Relaxed structures: P63/m Ti3Se4(10-10) on P-6m2 TaN(10-10)

3 cells of Ti3Se4(10-10) on 12 of TaN(10-10), with [0001] along [2-429]; the film is strained by +0.0% and −4.0% in the plane and +1.3% along its normal. The learned potential PET-MAD placed the film on the substrate, for up to three pairs of terminations. DFT then relaxed up to 6 Å on each side of the interface, with the rest of the substrate held and the rest of the film rigid, and the same atoms of each slab alone.

The interface (60 N, 48 Se, 60 Ta and 36 Ti atoms), relaxed in r2SCAN+rVV10:
204
Lattice="8.6423 5.861 0 -8.6423 5.861 0 0 0 43.2" pbc="T T F"
Ta 0.001 0.002 7.398
Ta -2.88 2.932 7.398
Ta 0.001 2.932 7.398
Ta 2.881 2.932 7.398
Ta -5.761 5.863 7.398
Ta -2.88 5.863 7.398
Ta 0.001 5.863 7.398
Ta 2.881 5.863 7.398
Ta 5.762 5.863 7.398
Ta -2.88 8.793 7.398
Ta 0.001 8.793 7.398
Ta 2.881 8.793 7.398
N -1.442 1.467 8.233
N 1.439 1.467 8.233
N -4.323 4.397 8.233
N -1.442 4.397 8.233
N 1.439 4.397 8.233
N 4.32 4.397 8.233
N -4.323 7.328 8.233
N -1.442 7.328 8.233
N 1.439 7.328 8.233
N 4.32 7.328 8.233
N -1.442 10.258 8.233
N 1.439 10.258 8.233
Ta 0.002 1.466 9.916
Ta -5.76 4.396 9.916
Ta -2.879 4.396 9.916
Ta 0.002 4.396 9.916
Ta 2.883 4.396 9.916
Ta 5.763 4.396 9.916
Ta -5.76 7.327 9.916
Ta -2.879 7.327 9.916
Ta 0.002 7.327 9.916
Ta 2.883 7.327 9.916
Ta 5.764 7.327 9.916
Ta 0.002 10.257 9.916
N -1.443 2.929 10.767
N 1.438 2.929 10.767
N 4.319 2.929 10.767
N -7.205 5.86 10.767
N -4.324 5.86 10.767
N -1.443 5.86 10.767
N 1.438 5.86 10.767
N 4.319 5.86 10.767
N 7.199 5.86 10.767
N -1.443 8.79 10.767
N 1.438 8.79 10.767
N 4.319 8.79 10.767
Ta 0 0 12.45
Ta -2.881 2.93 12.45
Ta 0 2.93 12.45
Ta 2.881 2.93 12.45
Ta -5.761 5.861 12.45
Ta -2.881 5.861 12.45
Ta 0 5.861 12.45
Ta 2.881 5.861 12.45
Ta 5.761 5.861 12.45
Ta -2.881 8.791 12.45
Ta 0 8.791 12.45
Ta 2.881 8.791 12.45
N -1.44 1.465 13.296
N 1.44 1.465 13.296
N -4.321 4.396 13.296
N -1.44 4.396 13.296
N 1.44 4.396 13.296
N 4.321 4.396 13.296
N -4.321 7.326 13.296
N -1.44 7.326 13.296
N 1.44 7.326 13.296
N 4.321 7.326 13.296
N -1.44 10.257 13.296
N 1.44 10.257 13.296
Ta -0.001 1.466 14.994
Ta -5.761 4.397 14.994
Ta -2.884 4.393 14.996
Ta -0.006 4.395 14.997
Ta 2.877 4.401 14.992
Ta 5.764 4.394 14.997
Ta -5.757 7.322 14.988
Ta -2.877 7.329 14.996
Ta -0.002 7.327 15.004
Ta 2.873 7.323 14.997
Ta 5.754 7.33 14.994
Ta 0.002 10.255 14.996
N -4.326 2.933 15.83
N -1.451 2.918 15.841
N 1.433 2.929 15.829
N -7.19 5.873 15.837
N -4.322 5.859 15.826
N -1.442 5.859 15.834
N 1.431 5.855 15.847
N 4.306 5.859 15.827
N 7.203 5.864 15.831
N -4.307 8.8 15.825
N 1.437 8.792 15.836
N -1.439 8.798 15.852
Ta 2.894 2.937 17.494
Ta -0.033 2.967 17.541
Ta 5.734 5.867 17.527
Ta 0.027 11.685 17.524
Ta -2.914 2.943 17.583
Ta -5.734 5.853 17.592
Ta -2.88 5.855 17.569
Ta -0.022 5.864 17.592
Ta 2.845 5.902 17.571
Ta -2.853 8.76 17.596
Ta 0.019 8.782 17.592
Ta 2.876 8.801 17.574
N -4.307 7.334 18.146
N -4.313 4.391 18.171
N -1.458 4.383 18.193
N 4.305 4.409 18.25
N -1.415 7.315 18.172
N 1.43 7.324 18.189
N 4.277 7.323 18.192
N 1.455 10.27 18.168
N -1.451 1.404 18.338
N 1.442 1.533 18.298
N 1.418 4.299 18.288
N -1.439 10.351 18.265
Ti 1.633 2.414 20.08
Ti 7.169 6.207 20.05
Ti 4.557 4.436 20.157
Se -2.81 8.321 20.802
Se -5.709 6.306 20.884
Se 0.069 10.181 20.92
Se -0.442 2.299 21.474
Se 2.474 4.299 21.583
Se 5.304 6.266 21.664
Ti -7.75 6.124 22.335
Ti -4.783 8.128 22.348
Ti -1.943 10.075 22.412
Se -6.387 4.446 23.838
Se -3.498 6.402 23.831
Se -0.634 8.331 23.842
Se 1.941 1.898 24.078
Se 4.822 3.849 24.12
Se 7.7 5.824 24.115
Ti -0.581 2.445 24.318
Se -3.058 2.942 24.281
Ti 2.3 4.393 24.317
Se -0.179 4.889 24.277
Ti 5.175 6.351 24.342
Se 2.699 6.844 24.286
Ti -4.488 4.793 25.473
Ti -1.612 6.736 25.484
Ti 1.268 8.695 25.471
Ti -7.486 5.872 25.647
Ti -4.604 7.823 25.652
Ti -1.708 9.786 25.651
Se -0.258 1.858 26.811
Ti -2.733 2.353 26.773
Se 2.623 3.811 26.811
Ti 0.148 4.306 26.773
Se 5.504 5.765 26.811
Ti 3.028 6.26 26.773
Se -2.394 4.871 27.007
Se 0.487 6.824 27.007
Se 3.367 8.778 27.007
Se -5.59 6.229 27.303
Se -2.709 8.182 27.303
Se 0.172 10.136 27.303
Ti -4.267 4.492 28.769
Ti -1.386 6.446 28.769
Ti 1.495 8.4 28.769
Se -2.842 2.463 29.424
Se 0.039 4.417 29.424
Se 2.919 6.37 29.424
Se -6.263 4.326 30.32
Se -3.382 6.28 30.32
Se -0.501 8.233 30.32
Ti -1.955 4.251 30.978
Ti 0.926 6.205 30.978
Ti 3.806 8.159 30.978
Se -0.671 2.566 32.581
Se 2.21 4.52 32.581
Se 5.091 6.473 32.581
Se -3.871 3.945 32.712
Se -0.99 5.898 32.712
Se -6.032 6.997 32.714
Se 1.89 7.852 32.712
Se -3.152 8.951 32.714
Se -0.271 10.904 32.714
Ti -6.413 4.507 32.91
Ti -3.532 6.461 32.91
Ti -0.651 8.414 32.91
Ti 1.266 2.866 34.232
Ti 4.147 4.82 34.232
Ti 7.027 6.773 34.232
Ti -1.817 4.062 34.305
Ti 1.063 6.015 34.305
Ti 3.944 7.969 34.305
Ti -5.703 6.434 35.084
Ti -2.822 8.387 35.084
Ti 0.058 10.341 35.084
Se -3.238 5.943 35.442
Se -0.358 7.897 35.442
Se 2.523 9.851 35.442
Se 0.498 0.99 35.864
Se -2.78 2.424 35.892
Se 3.379 2.944 35.864
Se 0.1 4.377 35.892
Se 6.26 4.897 35.864
Se 2.981 6.331 35.892

The strained slab of P63/m Ti3Se4(10-10) alone (48 Se and 36 Ti atoms), relaxed in r2SCAN+rVV10:
84
Lattice="8.6423 5.861 0 -8.6423 5.861 0 0 0 28.8" pbc="T T F"
Ti 1.804 2.4 6.617
Ti 4.311 4.125 6.618
Ti 7.343 6.209 6.724
Se -5.687 6.209 6.911
Se -2.783 8.213 6.902
Se 0.084 10.152 6.915
Se -0.46 2.38 7.817
Se 5.15 6.211 7.829
Se 2.299 4.364 7.994
Ti -7.713 6.131 8.543
Ti -4.876 8.116 8.51
Ti -1.96 10.05 8.537
Se -6.42 4.409 10.062
Se -3.537 6.371 10.076
Se -0.644 8.329 10.066
Se 1.922 1.864 10.318
Se 4.807 3.819 10.314
Se 7.69 5.774 10.312
Se -3.083 2.903 10.529
Se -0.216 4.866 10.547
Ti -0.596 2.408 10.566
Ti 2.265 4.371 10.592
Ti 5.156 6.311 10.57
Se 2.676 6.825 10.552
Ti -4.523 4.761 11.713
Ti -1.635 6.727 11.715
Ti 1.243 8.681 11.723
Ti -7.499 5.854 11.89
Ti -4.629 7.815 11.889
Ti -1.745 9.761 11.885
Ti -2.757 2.328 13.018
Ti 0.124 4.282 13.018
Ti 3.004 6.235 13.018
Se -0.282 1.834 13.056
Se 2.599 3.787 13.056
Se 5.48 5.741 13.056
Se -2.418 4.846 13.252
Se 0.463 6.8 13.252
Se 3.343 8.754 13.252
Se -5.614 6.204 13.548
Se -2.733 8.158 13.548
Se 0.148 10.112 13.548
Ti -4.291 4.468 15.014
Ti -1.41 6.422 15.014
Ti 1.471 8.376 15.014
Se -2.866 2.439 15.669
Se 0.015 4.392 15.669
Se 2.896 6.346 15.669
Se -6.287 4.302 16.566
Se -3.406 6.255 16.566
Se -0.525 8.209 16.566
Ti -1.979 4.227 17.223
Ti 0.902 6.181 17.223
Ti 3.782 8.134 17.223
Se -0.694 2.542 18.826
Se 2.186 4.495 18.826
Se 5.067 6.449 18.826
Se -3.895 3.921 18.957
Se -1.014 5.874 18.957
Se -6.056 6.973 18.959
Se 1.867 7.828 18.957
Se -3.176 8.926 18.959
Se -0.295 10.88 18.959
Ti -6.436 4.483 19.155
Ti -3.556 6.436 19.155
Ti -0.675 8.39 19.155
Ti 1.242 2.842 20.478
Ti -1.841 4.037 20.55
Ti 4.123 4.795 20.478
Ti 1.04 5.991 20.55
Ti 7.004 6.749 20.478
Ti 3.92 7.945 20.55
Ti -5.727 6.41 21.329
Ti -2.846 8.363 21.329
Ti 0.034 10.317 21.329
Se -3.262 5.919 21.688
Se -0.382 7.873 21.688
Se 2.499 9.826 21.688
Se 0.474 0.966 22.109
Se -2.804 2.399 22.137
Se 3.355 2.92 22.109
Se 0.076 4.353 22.137
Se 6.236 4.873 22.109
Se 2.957 6.307 22.137

The interface (60 N, 48 Se, 60 Ta and 36 Ti atoms), relaxed in r2SCAN+rVV10:
204
Lattice="8.6423 5.861 0 -8.6423 5.861 0 0 0 43.2" pbc="T T F"
Ta 0.001 0.002 7.14
Ta -2.88 2.932 7.14
Ta 0.001 2.932 7.14
Ta 2.881 2.932 7.14
Ta -5.761 5.863 7.14
Ta -2.88 5.863 7.14
Ta 0.001 5.863 7.14
Ta 2.881 5.863 7.14
Ta 5.762 5.863 7.14
Ta -2.88 8.793 7.14
Ta 0.001 8.793 7.14
Ta 2.881 8.793 7.14
N -1.442 1.467 7.975
N 1.439 1.467 7.975
N -4.323 4.397 7.975
N -1.442 4.397 7.975
N 1.439 4.397 7.975
N 4.32 4.397 7.975
N -4.323 7.328 7.975
N -1.442 7.328 7.975
N 1.439 7.328 7.975
N 4.32 7.328 7.975
N -1.442 10.258 7.975
N 1.439 10.258 7.975
Ta 0.002 1.466 9.658
Ta -5.76 4.396 9.658
Ta -2.879 4.396 9.658
Ta 0.002 4.396 9.658
Ta 2.883 4.396 9.658
Ta 5.763 4.396 9.658
Ta -5.76 7.327 9.658
Ta -2.879 7.327 9.658
Ta 0.002 7.327 9.658
Ta 2.883 7.327 9.658
Ta 5.764 7.327 9.658
Ta 0.002 10.257 9.658
N -1.443 2.929 10.509
N 1.438 2.929 10.509
N 4.319 2.929 10.509
N -7.205 5.86 10.509
N -4.324 5.86 10.509
N -1.443 5.86 10.509
N 1.438 5.86 10.509
N 4.319 5.86 10.509
N 7.199 5.86 10.509
N -1.443 8.79 10.509
N 1.438 8.79 10.509
N 4.319 8.79 10.509
Ta 0 0 12.192
Ta -2.881 2.93 12.192
Ta 0 2.93 12.192
Ta 2.881 2.93 12.192
Ta -5.761 5.861 12.192
Ta -2.881 5.861 12.192
Ta 0 5.861 12.192
Ta 2.881 5.861 12.192
Ta 5.761 5.861 12.192
Ta -2.881 8.791 12.192
Ta 0 8.791 12.192
Ta 2.881 8.791 12.192
N -1.44 1.465 13.038
N 1.44 1.465 13.038
N -4.321 4.396 13.038
N -1.44 4.396 13.038
N 1.44 4.396 13.038
N 4.321 4.396 13.038
N -4.321 7.326 13.038
N -1.44 7.326 13.038
N 1.44 7.326 13.038
N 4.321 7.326 13.038
N -1.44 10.257 13.038
N 1.44 10.257 13.038
Ta -0.001 1.463 14.738
Ta -5.763 4.396 14.739
Ta -2.882 4.397 14.739
Ta -0.002 4.397 14.737
Ta 2.88 4.395 14.736
Ta 5.761 4.394 14.738
Ta -5.762 7.325 14.738
Ta -2.881 7.327 14.742
Ta -0.002 7.328 14.74
Ta 2.879 7.327 14.737
Ta 5.76 7.326 14.736
Ta -0.001 10.257 14.742
N -4.322 2.931 15.574
N -1.442 2.931 15.574
N 1.439 2.93 15.571
N 4.32 2.931 15.576
N -7.204 5.861 15.578
N -4.322 5.862 15.576
N -1.441 5.862 15.578
N 1.438 5.861 15.574
N 4.319 5.861 15.571
N 7.201 5.861 15.574
N -1.441 8.792 15.578
N 1.439 8.791 15.577
Ta -2.883 2.935 17.323
Ta -0.005 2.93 17.312
Ta 2.876 2.931 17.317
Ta -5.763 5.861 17.323
Ta -2.881 5.863 17.345
Ta -0.001 5.862 17.322
Ta 2.876 5.863 17.318
Ta 5.758 5.865 17.308
Ta -2.883 8.79 17.337
Ta -0.002 8.791 17.347
Ta 2.881 8.79 17.322
Ta -0.004 11.714 17.344
N -1.454 1.465 17.937
N 1.421 1.471 17.928
N -4.318 4.394 17.917
N -1.432 4.393 17.937
N 1.444 4.391 17.931
N 4.294 4.403 17.937
N -4.326 7.329 17.921
N -1.438 7.329 17.92
N 1.449 7.317 17.928
N 4.33 7.327 17.932
N -1.451 10.261 17.921
N 1.446 10.255 17.923
Se 8.492 5.792 20.722
Se 0.189 8.315 20.745
Se -3.016 9.674 20.736
Se 2.729 1.886 20.766
Se -5.572 4.403 20.785
Se -2.691 6.322 20.756
Se -2.229 2.828 21.165
Se 0.651 4.773 21.164
Se 3.536 6.733 21.159
Ti 3.151 4.27 21.348
Ti 0.262 2.316 21.39
Ti 6.025 6.224 21.369
Ti -3.635 4.674 22.346
Ti -0.749 6.636 22.317
Ti 2.125 8.583 22.327
Ti -6.74 5.934 22.406
Ti -3.85 7.878 22.387
Ti -0.979 9.842 22.387
Ti -1.949 2.335 23.685
Ti 0.931 4.288 23.684
Ti 3.815 6.239 23.682
Se 0.553 1.805 23.801
Se 3.434 3.764 23.768
Se 6.315 5.712 23.783
Se -1.589 4.828 23.925
Se 1.288 6.779 23.92
Se 4.17 8.728 23.927
Se -4.783 6.211 24.043
Se -1.9 8.158 24.028
Se 0.977 10.114 24.034
Ti -3.498 4.507 25.66
Ti -0.617 6.46 25.66
Ti 2.264 8.414 25.66
Se -2.073 2.477 26.315
Se 0.808 4.431 26.315
Se 3.689 6.385 26.315
Se -5.494 4.34 27.211
Se -2.613 6.294 27.211
Se 0.268 8.248 27.211
Ti -1.186 4.266 27.869
Ti 1.695 6.219 27.869
Ti 4.576 8.173 27.869
Se 0.137 2.529 29.337
Se 3.018 4.482 29.337
Se 5.899 6.436 29.337
Se -3.056 3.889 29.63
Se -0.175 5.843 29.63
Se 2.705 7.797 29.63
Se -5.193 6.9 29.831
Se -2.313 8.854 29.831
Se 0.568 10.808 29.831
Ti -5.597 4.454 29.867
Ti -2.716 6.408 29.867
Ti 0.165 8.361 29.867
Ti -0.86 0.95 30.999
Ti 2.021 2.903 30.999
Ti 4.902 4.857 30.999
Ti -0.943 3.939 31.184
Ti 1.937 5.892 31.184
Ti 4.818 7.846 31.184
Se -5.249 3.84 32.337
Se -2.368 5.794 32.337
Ti -4.839 6.292 32.281
Se 0.512 7.748 32.337
Ti -1.958 8.246 32.281
Ti 0.923 10.2 32.281
Se 1.258 0.987 32.539
Se 4.139 2.941 32.539
Se 7.02 4.894 32.539
Se -1.941 2.349 32.837
Se 0.94 4.302 32.837
Se 3.82 6.256 32.837
Ti -0.624 0.62 34.335
Ti 2.256 2.574 34.335
Ti 5.137 4.527 34.335
Se -4.894 6.343 34.969
Se -2.014 8.297 34.969
Se 0.867 10.251 34.969
Se 0.213 2.483 35.917
Se 3.093 4.437 35.917
Se 5.974 6.391 35.917
Ti -7.054 6.427 36.148
Ti -4.173 8.38 36.148
Ti -1.292 10.334 36.148

The strained slab of P63/m Ti3Se4(10-10) alone (48 Se and 36 Ti atoms), relaxed in r2SCAN+rVV10:
84
Lattice="8.6423 5.861 0 -8.6423 5.861 0 0 0 28.8" pbc="T T F"
Se 2.674 1.899 6.66
Se 5.555 3.852 6.66
Se -5.596 4.395 6.694
Se 8.435 5.806 6.66
Se -2.716 6.349 6.694
Se 0.165 8.302 6.694
Se -2.253 2.821 7.123
Se 0.627 4.775 7.123
Se 3.508 6.729 7.123
Ti 0.23 2.314 7.38
Ti 3.111 4.268 7.38
Ti 5.992 6.222 7.38
Ti -3.662 4.686 8.278
Ti -6.764 5.927 8.332
Ti -0.782 6.639 8.278
Ti -3.884 7.88 8.332
Ti 2.099 8.593 8.278
Ti -1.003 9.834 8.332
Ti -1.973 2.331 9.65
Ti 0.907 4.285 9.65
Ti 3.789 6.238 9.65
Se 0.535 1.794 9.773
Se 3.416 3.747 9.773
Se 6.297 5.701 9.773
Se -1.619 4.829 9.874
Se 1.262 6.782 9.874
Se 4.143 8.736 9.874
Se -4.814 6.21 9.972
Se -1.933 8.164 9.972
Se 0.947 10.117 9.972
Ti -3.526 4.512 11.611
Ti -0.645 6.466 11.611
Ti 2.235 8.419 11.611
Se -2.101 2.482 12.266
Se 0.779 4.436 12.266
Se 3.66 6.39 12.266
Se -5.522 4.345 13.162
Se -2.641 6.299 13.162
Se 0.24 8.253 13.162
Ti -1.214 4.271 13.82
Ti 1.666 6.225 13.82
Ti 4.547 8.178 13.82
Se 0.109 2.534 15.288
Se 2.99 4.487 15.288
Se 5.87 6.441 15.288
Se -3.085 3.895 15.581
Se -0.204 5.848 15.581
Se 2.677 7.802 15.581
Ti -5.625 4.459 15.818
Ti -2.744 6.413 15.818
Se -5.222 6.905 15.782
Ti 0.136 8.367 15.818
Se -2.341 8.859 15.782
Se 0.54 10.813 15.782
Ti -0.888 0.955 16.95
Ti 1.992 2.908 16.95
Ti 4.873 4.862 16.95
Ti -0.972 3.944 17.135
Ti 1.909 5.898 17.135
Ti 4.79 7.851 17.135
Ti -4.867 6.297 18.232
Ti -1.987 8.251 18.232
Ti 0.894 10.205 18.232
Se -5.278 3.845 18.288
Se -2.397 5.799 18.288
Se 0.484 7.753 18.288
Se 1.23 0.992 18.49
Se 4.111 2.946 18.49
Se 6.992 4.899 18.49
Se -1.97 2.354 18.788
Se 0.911 4.308 18.788
Se 3.792 6.261 18.788
Ti -0.653 0.625 20.286
Ti 2.228 2.579 20.286
Ti 5.109 4.533 20.286
Se -4.923 6.348 20.92
Se -2.042 8.302 20.92
Se 0.839 10.256 20.92
Se 0.184 2.489 21.868
Se 3.065 4.442 21.868
Se 5.946 6.396 21.868
Ti -7.082 6.432 22.099
Ti -4.202 8.386 22.099
Ti -1.321 10.339 22.099

The interface (60 N, 48 Se, 60 Ta and 36 Ti atoms), relaxed in r2SCAN+rVV10:
204
Lattice="8.6423 5.861 0 -8.6423 5.861 0 0 0 44.8" pbc="T T F"
Ta 0.001 0.002 6.62
Ta -2.88 2.932 6.62
Ta 0.001 2.932 6.62
Ta 2.881 2.932 6.62
Ta -5.761 5.863 6.62
Ta -2.88 5.863 6.62
Ta 0.001 5.863 6.62
Ta 2.881 5.863 6.62
Ta 5.762 5.863 6.62
Ta -2.88 8.793 6.62
Ta 0.001 8.793 6.62
Ta 2.881 8.793 6.62
N -1.442 1.467 7.455
N 1.439 1.467 7.455
N -4.323 4.397 7.455
N -1.442 4.397 7.455
N 1.439 4.397 7.455
N 4.32 4.397 7.455
N -4.323 7.328 7.455
N -1.442 7.328 7.455
N 1.439 7.328 7.455
N 4.32 7.328 7.455
N -1.442 10.258 7.455
N 1.439 10.258 7.455
Ta 0.002 1.466 9.138
Ta -5.76 4.396 9.138
Ta -2.879 4.396 9.138
Ta 0.002 4.396 9.138
Ta 2.883 4.396 9.138
Ta 5.763 4.396 9.138
Ta -5.76 7.327 9.138
Ta -2.879 7.327 9.138
Ta 0.002 7.327 9.138
Ta 2.883 7.327 9.138
Ta 5.764 7.327 9.138
Ta 0.002 10.257 9.138
N -1.443 2.929 9.989
N 1.438 2.929 9.989
N 4.319 2.929 9.989
N -7.205 5.86 9.989
N -4.324 5.86 9.989
N -1.443 5.86 9.989
N 1.438 5.86 9.989
N 4.319 5.86 9.989
N 7.199 5.86 9.989
N -1.443 8.79 9.989
N 1.438 8.79 9.989
N 4.319 8.79 9.989
Ta 0 0 11.672
Ta -2.881 2.93 11.672
Ta 0 2.93 11.672
Ta 2.881 2.93 11.672
Ta -5.761 5.861 11.672
Ta -2.881 5.861 11.672
Ta 0 5.861 11.672
Ta 2.881 5.861 11.672
Ta 5.761 5.861 11.672
Ta -2.881 8.791 11.672
Ta 0 8.791 11.672
Ta 2.881 8.791 11.672
N -1.44 1.465 12.518
N 1.44 1.465 12.518
N -4.321 4.396 12.518
N -1.44 4.396 12.518
N 1.44 4.396 12.518
N 4.321 4.396 12.518
N -4.321 7.326 12.518
N -1.44 7.326 12.518
N 1.44 7.326 12.518
N 4.321 7.326 12.518
N -1.44 10.257 12.518
N 1.44 10.257 12.518
Ta 0.001 1.462 14.219
Ta -5.763 4.396 14.216
Ta -2.881 4.396 14.216
Ta 0 4.396 14.216
Ta 2.881 4.393 14.222
Ta 5.761 4.393 14.22
Ta -5.762 7.329 14.222
Ta -2.882 7.327 14.221
Ta -0.001 7.326 14.216
Ta 2.88 7.325 14.216
Ta 5.762 7.326 14.216
Ta -0.001 10.259 14.219
N -4.322 2.93 15.053
N -1.439 2.931 15.051
N 1.439 2.932 15.054
N 4.321 2.93 15.065
N -7.202 5.858 15.052
N -4.323 5.861 15.052
N -1.442 5.861 15.054
N 1.441 5.861 15.052
N 4.321 5.861 15.051
N 7.201 5.862 15.053
N -1.442 8.789 15.053
N 1.438 8.79 15.05
Ta -2.884 2.933 16.806
Ta -0.009 2.933 16.797
Ta -5.757 5.856 16.799
Ta -2.88 5.862 16.809
Ta -0.002 5.861 16.806
Ta 2.876 5.86 16.807
Ta 5.755 5.864 16.798
Ta -2.879 8.79 16.834
Ta 0.005 8.786 16.8
Ta 2.881 8.79 16.806
Ta 2.877 2.928 16.857
Ta 8.641 5.86 16.855
N -1.458 1.479 17.399
N 1.434 1.461 17.376
N -4.321 4.395 17.411
N -1.443 4.394 17.411
N 1.425 4.407 17.404
N 4.317 4.411 17.407
N -4.315 7.31 17.41
N -1.433 7.321 17.41
N 1.441 7.326 17.409
N 4.319 7.325 17.412
N 1.455 10.241 17.397
N -1.439 10.255 17.378
Se 0.028 0.035 19.93
Se 2.523 2.671 19.984
Se -2.596 9.325 20.059
Ti 1.321 1.26 21.581
Ti 4.249 3.147 21.622
Ti 7.132 4.991 21.564
Se -6.045 5.447 22.963
Se -3.192 7.338 23.017
Se -0.254 9.296 23.004
Se -0.657 0.969 23.218
Se 5.106 4.91 23.21
Se 2.251 2.925 23.306
Se -2.73 3.917 23.429
Se 0.142 5.862 23.429
Se 3.034 7.825 23.424
Ti -0.257 3.426 23.658
Ti 2.594 5.389 23.691
Ti 5.499 7.356 23.678
Ti 1.637 9.68 24.648
Ti -4.166 5.737 24.667
Ti -1.278 7.7 24.652
Ti -7.15 6.843 24.816
Ti -4.247 8.821 24.827
Ti -1.379 10.758 24.801
Ti -2.412 3.316 25.934
Ti 0.483 5.284 25.936
Ti 3.355 7.231 25.933
Se 0.081 2.807 26.07
Se 2.972 4.763 26.093
Se 5.848 6.704 26.074
Se -4.935 3.865 26.188
Se -2.054 5.82 26.183
Se 0.825 7.786 26.174
Se -5.246 7.194 26.468
Se -2.365 9.147 26.468
Se 0.515 11.101 26.468
Ti -3.923 5.457 27.935
Ti -1.042 7.411 27.935
Ti 1.838 9.365 27.935
Se -2.498 3.428 28.59
Se 0.382 5.381 28.59
Se 3.263 7.335 28.59
Se -5.919 5.291 29.486
Se -3.038 7.244 29.486
Se -0.157 9.198 29.486
Ti -4.492 3.263 30.144
Ti -1.611 5.216 30.144
Ti 1.27 7.17 30.144
Se -0.288 3.479 31.612
Se 2.593 5.433 31.612
Se 5.473 7.386 31.612
Se -3.482 4.84 31.905
Se -0.601 6.794 31.905
Se 2.28 8.747 31.905
Se -8.499 5.897 32.106
Se -5.619 7.851 32.106
Se -2.738 9.805 32.106
Ti -6.011 5.384 32.168
Ti -3.13 7.338 32.168
Ti -0.249 9.291 32.168
Ti -1.289 1.888 33.307
Ti 1.591 3.842 33.307
Ti 4.472 5.796 33.307
Ti -4.259 2.932 33.438
Ti -1.378 4.885 33.438
Ti 1.502 6.839 33.438
Ti -5.246 7.221 34.426
Ti -2.366 9.175 34.426
Ti 0.515 11.128 34.426
Se -5.675 4.793 34.688
Se -2.794 6.746 34.688
Se 0.087 8.7 34.688
Se 0.897 1.86 34.961
Se 3.778 3.814 34.961
Se 6.659 5.768 34.961
Se -2.416 3.341 35.12
Se 0.465 5.295 35.12
Se 3.346 7.249 35.12
Ti -1.195 1.773 36.581
Ti 1.686 3.727 36.581
Ti 4.566 5.681 36.581
Se 0.119 2.952 38.239
Se 3 4.906 38.239
Se 5.881 6.859 38.239

The strained slab of P63/m Ti3Se4(10-10) alone (48 Se and 36 Ti atoms), relaxed in r2SCAN+rVV10:
84
Lattice="8.6423 5.861 0 -8.6423 5.861 0 0 0 32" pbc="T T F"
Se 2.882 1.992 6.836
Se -2.804 9.699 6.849
Se 0.093 11.63 6.853
Ti 1.365 1.134 8.495
Ti 4.252 3.091 8.493
Ti 7.14 5.033 8.491
Se -6.046 5.393 9.917
Se -3.172 7.342 9.917
Se -0.285 9.293 9.92
Se -0.672 0.984 10.15
Se 2.213 2.935 10.163
Se 5.091 4.891 10.152
Se -2.746 3.909 10.367
Se 0.133 5.862 10.367
Se 3.014 7.816 10.366
Ti -0.284 3.432 10.623
Ti 2.593 5.384 10.625
Ti 5.474 7.339 10.623
Ti -4.164 5.75 11.589
Ti -1.286 7.702 11.588
Ti 1.599 9.659 11.587
Ti -7.154 6.845 11.726
Ti -4.27 8.801 11.726
Ti -1.391 10.754 11.724
Ti -2.418 3.317 12.867
Ti 0.463 5.271 12.867
Ti 3.344 7.225 12.867
Se 0.075 2.794 13.018
Se 2.957 4.748 13.019
Se 5.838 6.701 13.016
Se -4.951 3.868 13.113
Se -2.07 5.821 13.114
Se 0.81 7.776 13.112
Se -5.269 7.2 13.393
Se -2.388 9.154 13.393
Se 0.493 11.107 13.393
Ti -3.946 5.464 14.859
Ti -1.065 7.417 14.859
Ti 1.816 9.371 14.859
Se -2.521 3.434 15.514
Se 0.36 5.388 15.514
Se 3.241 7.342 15.514
Se -5.942 5.297 16.41
Se -3.061 7.251 16.41
Se -0.18 9.204 16.41
Ti -4.515 3.269 17.068
Ti -1.634 5.223 17.068
Ti 1.247 7.176 17.068
Se -0.311 3.486 18.536
Se 2.57 5.439 18.536
Se 5.451 7.393 18.536
Se -3.504 4.846 18.83
Se -0.623 6.8 18.83
Se 2.257 8.754 18.83
Se -8.522 5.904 19.03
Se -5.641 7.857 19.03
Se -2.761 9.811 19.03
Ti -6.033 5.391 19.092
Ti -3.152 7.344 19.092
Ti -0.272 9.298 19.092
Ti -1.312 1.895 20.231
Ti 1.569 3.848 20.231
Ti 4.449 5.802 20.231
Ti -4.282 2.938 20.362
Ti -1.401 4.892 20.362
Ti 1.48 6.846 20.362
Ti -5.269 7.227 21.35
Ti -2.388 9.181 21.35
Ti 0.493 11.135 21.35
Se -5.697 4.799 21.613
Se -2.817 6.753 21.613
Se 0.064 8.706 21.613
Se 0.874 1.867 21.885
Se 3.755 3.821 21.885
Se 6.636 5.774 21.885
Se -2.438 3.348 22.044
Se 0.442 5.301 22.044
Se 3.323 7.255 22.044
Ti -1.218 1.78 23.505
Ti 1.663 3.733 23.505
Ti 4.544 5.687 23.505
Se 0.097 2.958 25.163
Se 2.977 4.912 25.163
Se 5.858 6.866 25.163
